Relaxed point defects in TbPt7Ge2 (I4/mmm)

Each is one defect in a periodic cell, named by the atoms that it adds and removes. Nearby atoms may have rearranged, and its site needn't be the most stable one. Unless it was free, the lattice is the bulk crystal's, which may come from another functional.

One interstitial C atom (CGe10Pt35Tb5), relaxed in r2SCAN with the lattice free:
51
Lattice="8.0281 4.0141 0 4.0141 -8.0281 -0.0001 -6.0211 2.0071 -10.6309" pbc="T T T"
Pt -2.006 -2.01 -10.226
Pt 2.024 -4.051 -8.498
Pt 3.981 -2.027 -8.498
Pt 2.008 -0.003 -8.511
Pt -4.013 2.004 -8.511
Pt 0.035 2.02 -8.498
Pt 1.992 4.044 -8.498
Pt 0.101 -2.016 -8.378
Pt 6.016 -0.104 -8.378
Pt -2 0.097 -8.378
Pt 3.915 2.009 -8.378
Ge 0.032 -4.036 -6.915
Ge 4.015 -4.017 -6.928
Ge 0.019 0.028 -6.915
Ge 3.997 -0.034 -6.915
Ge 3.984 4.029 -6.915
Pt 2.016 -4.013 -5.362
Pt 6.014 -4.022 -5.362
Pt -0.014 -2.011 -5.365
Pt 4.02 -2.018 -5.362
Pt 8.029 -2.01 -5.39
Pt -2.005 -0.019 -5.365
Pt 2.008 -0.003 -5.39
Pt 6.021 0.012 -5.365
Pt -0.004 2.012 -5.362
Pt 4.03 2.005 -5.365
Ge 1.964 -6.063 -3.847
Ge 1.969 -1.966 -3.847
Ge 6.066 -1.972 -3.847
Ge 2.047 1.959 -3.847
Ge 6.022 2.004 -3.775
Pt 4.028 -6.036 -2.295
Pt 1.997 -4.031 -2.295
Pt 6.034 -4.004 -2.295
Pt 4.002 -1.999 -2.295
Pt 0.017 -2.058 -2.24
Pt 8.029 -2.01 -2.218
Pt 2.008 -0.003 -2.218
Pt 5.975 -0.02 -2.24
Pt 3.999 2.051 -2.24
Pt 6.069 4.027 -2.24
C 4.015 -4.017 -1.559
Tb 6.022 2.004 -0.061
Tb 6.025 -6.016 -0.017
Pt 8.022 -4.009 -0.046
Tb 2.005 -2.019 -0.017
Tb 6.014 -2.008 -0.017
Tb 10.045 -2.013 -0.017
Pt 0.01 0.003 -0.046
Pt 4.006 -0.01 -0.046
Pt 8.036 -0.012 -0.046
